Relaxed crystal structures

TaSb3O8 (Pc), relaxed in r2SCAN:
{"group": "Pc", "cell": {"a": 4.898, "b": 5.511, "c": 12.829, "beta": 112.37}, "sites": [["Ta", "2a", 0, 0.1192, 0], ["Sb", "2a", 0.2929, 0.2249, 0.7508], ["Sb", "2a", 0.5067, 0.3813, 0.5029], ["Sb", "2a", 0.7054, 0.2703, 0.2523], ["O", "2a", 0.1711, 0.3907, 0.9544], ["O", "2a", 0.235, 0.1108, 0.4512], ["O", "2a", 0.3241, 0.0969, 0.1597], ["O", "2a", 0.4963, 0.4017, 0.6613], ["O", "2a", 0.5093, 0.4301, 0.3479], ["O", "2a", 0.6847, 0.0704, 0.8495], ["O", "2a", 0.7647, 0.3325, 0.0567], ["O", "2a", 0.8485, 0.1668, 0.5595]]}

TaSbO4 (Pna21), relaxed in r2SCAN:
{"group": "Pna2_1", "cell": {"a": 5.544, "b": 4.937, "c": 11.898}, "sites": [["Ta", "4a", 0.3773, -0.0084, 0], ["Sb", "4a", 0.0305, 0.0487, 0.2482], ["O", "4a", 0.6322, 0.2238, 0.9586], ["O", "4a", 0.5795, 0.7093, 0.0596], ["O", "4a", 0.3483, 0.1641, 0.1615], ["O", "4a", 0.3246, 0.8346, 0.8507]]}

BiSbO4 (C2/c), relaxed in r2SCAN:
{"group": "C2/c", "cell": {"a": 12.055, "b": 4.919, "c": 5.514, "beta": 104.93}, "sites": [["Sb", "4c", 0.25, 0.25, 0], ["Bi", "4e", 0, 0.2614, 0.25], ["O", "8f", 0.1874, 0.0393, 0.6834], ["O", "8f", 0.0963, 0.4084, 0.9617]]}

NbSb3O8 (Pc), relaxed in r2SCAN:
{"group": "Pc", "cell": {"a": 4.898, "b": 5.518, "c": 12.85, "beta": 112.32}, "sites": [["Nb", "2a", 0, 0.1232, 0], ["Sb", "2a", 0.2883, 0.2165, 0.7494], ["Sb", "2a", 0.5151, 0.3793, 0.5068], ["Sb", "2a", 0.7061, 0.2743, 0.2559], ["O", "2a", 0.1737, 0.395, 0.9603], ["O", "2a", 0.2444, 0.107, 0.4572], ["O", "2a", 0.3271, 0.1, 0.1641], ["O", "2a", 0.5002, 0.3989, 0.6649], ["O", "2a", 0.5123, 0.4293, 0.3523], ["O", "2a", 0.6871, 0.0696, 0.8526], ["O", "2a", 0.7648, 0.3298, 0.0602], ["O", "2a", 0.8605, 0.1687, 0.5649]]}

NbSb3O8 (P-1), relaxed in r2SCAN:
{"group": "P-1", "cell": {"a": 4.924, "b": 5.494, "c": 6.55, "alpha": 102.01, "beta": 111.75, "gamma": 90}, "sites": [["Nb", "1a", 0, 0, 0], ["Sb", "1e", 0.5, 0.5, 0], ["Sb", "2i", 0.2977, 0.7524, 0.5003], ["O", "2i", 0.1673, 0.6971, 0.8937], ["O", "2i", 0.2303, 0.1973, 0.8963], ["O", "2i", 0.321, 0.0367, 0.3112], ["O", "2i", 0.4932, 0.5359, 0.3137]]}

NbSb3O8 (P-1), relaxed in PBEsol:
{"group": "P-1", "cell": {"a": 4.879, "b": 5.543, "c": 6.483, "alpha": 99.15, "beta": 111.49, "gamma": 89.91}, "sites": [["Nb", "1a", 0, 0, 0], ["Sb", "1e", 0.5, 0.5, 0], ["Sb", "2i", 0.297, 0.7525, 0.5111], ["O", "2i", 0.2337, 0.7556, 0.8867], ["O", "2i", 0.1641, 0.2551, 0.8981], ["O", "2i", 0.3198, 0.0459, 0.3071], ["O", "2i", 0.4971, 0.5466, 0.3166]]}

TaSbO4 (Cc), relaxed in r2SCAN:
{"group": "Cc", "cell": {"a": 12.183, "b": 4.942, "c": 5.557, "beta": 100.59}, "sites": [["Ta", "4a", 0.243, 0.258, 0.003], ["Sb", "4a", -0.0095, 0.3008, 0.2599], ["O", "4a", 0.2014, -0.0153, 0.7372], ["O", "4a", 0.802, 1.0252, 0.2508], ["O", "4a", 0.0927, 0.4162, 0.9466], ["O", "4a", 0.9037, 0.5854, 0.0422]]}

TaSbO4 (C2/c), relaxed in r2SCAN:
{"group": "C2/c", "cell": {"a": 12.166, "b": 4.966, "c": 5.55, "beta": 100.96}, "sites": [["Ta", "4c", 0.25, 0.25, 0], ["Sb", "4e", 0, 0.3042, 0.25], ["O", "8f", 0.1995, 0.9975, 0.7282], ["O", "8f", 0.0944, 0.4155, 0.958]]}

BiTa3Sb2O12 (C2/c), relaxed in r2SCAN:
{"group": "C2/c", "cell": {"a": 12.17, "b": 14.898, "c": 5.575, "beta": 100.71}, "sites": [["Ta", "8f", 0.2514, 0.0819, 0.0018], ["Ta", "4d", 0.25, 0.75, 0], ["Sb", "4e", 0, 0.1013, 0.25], ["Bi", "4e", 0, 0.4242, 0.25], ["Sb", "4e", 0, 0.77, 0.25], ["O", "8f", 0.2013, 0.3298, 0.7358], ["O", "8f", 0.1975, 0.6629, 0.7366], ["O", "8f", 0.1981, 0.9978, 0.7296], ["O", "8f", 0.094, 0.1381, 0.9568], ["O", "8f", 0.0975, 0.471, 0.9536], ["O", "8f", 0.0942, 0.8045, 0.9565]]}

Ta3Sb5O16 (P-1), relaxed in PBEsol:
{"group": "P-1", "cell": {"a": 7.404, "b": 7.396, "c": 6.505, "alpha": 82.56, "beta": 111.4, "gamma": 82.99}, "sites": [["Ta", "1a", 0, 0, 0], ["Ta", "1e", 0.5, 0.5, 0], ["Ta", "1c", 0, 0.5, 0], ["Sb", "1d", 0.5, 0, 0], ["Sb", "2i", 0.5248, 0.2277, 0.5057], ["Sb", "2i", 0.0239, 0.7255, 0.5043], ["O", "2i", 0.4924, 0.262, 0.8885], ["O", "2i", 0.9918, 0.7612, 0.8955], ["O", "2i", 0.2101, 1.0431, 0.8963], ["O", "2i", 0.71, 0.5441, 0.8978], ["O", "2i", 0.1815, 0.8633, 0.3102], ["O", "2i", 0.6839, 0.3637, 0.3081], ["O", "2i", 0.5197, 0.0246, 0.3153], ["O", "2i", 0.0208, 0.5275, 0.3121]]}

Ta3Sb5O16 (P-1), relaxed in r2SCAN:
{"group": "P-1", "cell": {"a": 7.411, "b": 7.406, "c": 6.562, "alpha": 84.06, "beta": 113.41, "gamma": 83.69}, "sites": [["Ta", "1a", 0, 0, 0], ["Ta", "1e", 0.5, 0.5, 0], ["Ta", "1c", 0, 0.5, 0], ["Sb", "1d", 0.5, 0, 0], ["Sb", "2i", 0.5277, 0.2257, 0.5011], ["Sb", "2i", 0.0239, 0.7242, 0.5013], ["O", "2i", 0.4413, 0.2645, 0.8933], ["O", "2i", 0.9437, 0.7644, 0.8967], ["O", "2i", 0.214, 0.9928, 0.8979], ["O", "2i", 0.7128, 0.4953, 0.8965], ["O", "2i", 0.1777, 0.8588, 0.3119], ["O", "2i", 0.6813, 0.3586, 0.3094], ["O", "2i", 0.5143, 0.0224, 0.3133], ["O", "2i", 0.0148, 0.5245, 0.3117]]}

Ta2NbSb5O16 (P-1), relaxed in r2SCAN:
{"group": "P-1", "cell": {"a": 7.412, "b": 7.402, "c": 6.574, "alpha": 83.99, "beta": 113.48, "gamma": 83.74}, "sites": [["Ta", "1a", 0, 0, 0], ["Ta", "1e", 0.5, 0.5, 0], ["Nb", "1c", 0, 0.5, 0], ["Sb", "1d", 0.5, 0, 0], ["Sb", "2i", 0.528, 0.2257, 0.5003], ["Sb", "2i", 0.0235, 0.7235, 0.5017], ["O", "2i", 0.4399, 0.2647, 0.8936], ["O", "2i", 0.9426, 0.7641, 0.8966], ["O", "2i", 0.214, 0.992, 0.8983], ["O", "2i", 0.713, 0.4942, 0.8968], ["O", "2i", 0.1778, 0.8586, 0.3114], ["O", "2i", 0.6812, 0.3583, 0.3091], ["O", "2i", 0.5148, 0.0221, 0.3134], ["O", "2i", 0.0149, 0.524, 0.313]]}

Ta3Sb5O16 (P1), relaxed in r2SCAN:
{"group": "P1", "cell": {"a": 4.923, "b": 5.528, "c": 12.857, "alpha": 90.06, "beta": 112.49, "gamma": 89.92}, "sites": [["Ta", "1a", 0, 0.1192, 0], ["Ta", "1a", -0.0056, 0.8747, 0.5026], ["Ta", "1a", 0.5057, 0.3749, 0.5017], ["Sb", "1a", 0.5102, 0.6187, 0.0044], ["Sb", "1a", 0.2969, 0.2248, 0.7515], ["Sb", "1a", 0.2951, 0.7763, 0.2503], ["Sb", "1a", 0.7038, 0.2699, 0.2526], ["Sb", "1a", 0.7009, 0.7239, 0.7518], ["O", "1a", 0.1764, 0.3893, 0.9576], ["O", "1a", 0.1788, 0.6195, 0.4568], ["O", "1a", 0.2309, 0.1198, 0.4568], ["O", "1a", 0.2375, 0.8882, 0.9544], ["O", "1a", 0.3238, 0.0966, 0.1618], ["O", "1a", 0.3256, 0.9034, 0.6613], ["O", "1a", 0.494, 0.4032, 0.662], ["O", "1a", 0.5, 0.5978, 0.1626], ["O", "1a", 0.5161, 0.4275, 0.3508], ["O", "1a", 0.5085, 0.5704, 0.8496], ["O", "1a", 0.6866, 0.0724, 0.8509], ["O", "1a", 0.6833, 0.9295, 0.351], ["O", "1a", 0.7684, 0.3331, 0.0581], ["O", "1a", 0.7669, 0.672, 0.5592], ["O", "1a", 0.8475, 0.1724, 0.5594], ["O", "1a", 0.8501, 0.8344, 0.0611]]}

Ta3Sb5O16 (P1), relaxed in r2SCAN:
{"group": "P1", "cell": {"a": 7.881, "b": 5.632, "c": 7.741, "alpha": 86.5, "beta": 74.69, "gamma": 90.3}, "sites": [["Ta", "1a", 0.7925, 0, 0.83], ["Ta", "1a", 0.2979, -0.0106, 0.8249], ["Ta", "1a", 0.2137, 0.4677, 0.1539], ["Sb", "1a", 0.722, 0.4671, 0.1661], ["Sb", "1a", 0.9312, 0.9859, 0.3799], ["Sb", "1a", 0.4323, 1.0545, 0.3433], ["Sb", "1a", 0.0526, 0.5006, 0.6343], ["Sb", "1a", 0.5396, 0.499, 0.629], ["O", "1a", 0.8723, 0.7599, 0.6303], ["O", "1a", 0.3508, 0.7385, 0.6465], ["O", "1a", 0.1749, 0.1629, 0.3135], ["O", "1a", 0.6943, 0.1768, 0.3304], ["O", "1a", 0.8922, 0.2184, 0.5862], ["O", "1a", 0.3715, 0.23, 0.5775], ["O", "1a", 0.1531, 0.6261, 0.3855], ["O", "1a", 0.6539, 0.6446, 0.3837], ["O", "1a", 0.7753, 0.2861, 0.9497], ["O", "1a", 0.2886, 0.2894, 0.9382], ["O", "1a", 0.2862, 0.7737, 0.0282], ["O", "1a", 0.7342, 0.7644, 0.022], ["O", "1a", 0.06, -0.0187, 0.8249], ["O", "1a", 0.5695, 1.0013, 0.7855], ["O", "1a", 0.9756, 0.4711, 0.15], ["O", "1a", 0.4644, 0.3872, 0.1955]]}
